Relaxed crystal structures

AuSe4S2Br2 (P-1), relaxed in rev-vdW-DF2:
{"group": "P-1", "cell": {"a": 4.269, "b": 7.544, "c": 7.87, "alpha": 67.87, "beta": 91.36, "gamma": 81.99}, "sites": [["Au", "1a", 0, 0, 0], ["Se", "2i", 0.0998, 0.5253, 0.763], ["Se", "2i", 0.1615, 0.7166, 0.3039], ["S", "2i", 0.1384, 0.2214, 0.4836], ["Br", "2i", 0.4423, 0.8078, 0.8708]]}

Ba2CuS2Br2 (I4/mmm), relaxed in rev-vdW-DF2:
{"group": "I4/mmm", "cell": {"a": 4.652, "c": 17.511}, "sites": [["Ba", "4e", 0, 0, 0.3779], ["Cu", "2a", 0, 0, 0], ["S", "4c", 0, 0.5, 0], ["Br", "4e", 0, 0, 0.1849]]}

Sc2SBr2 (P3m1), relaxed in rev-vdW-DF2:
{"group": "P3m1", "cell": {"a": 3.833, "c": 9.242}, "sites": [["S", "1a", 0, 0, 0], ["Sc", "1b", "1/3", "2/3", 0.1229], ["Br", "1c", "2/3", "1/3", 0.3186], ["Sc", "1a", 0, 0, 0.4966], ["Br", "1b", "1/3", "2/3", 0.6688]]}

Nd2SBr2 (R-3m), relaxed in rev-vdW-DF2:
{"group": "R-3m", "cell": {"a": 4.091, "c": 29.514}, "sites": [["Nd", "6c", 0, 0, 0.3847], ["S", "3a", 0, 0, 0], ["Br", "6c", 0, 0, 0.2182]]}
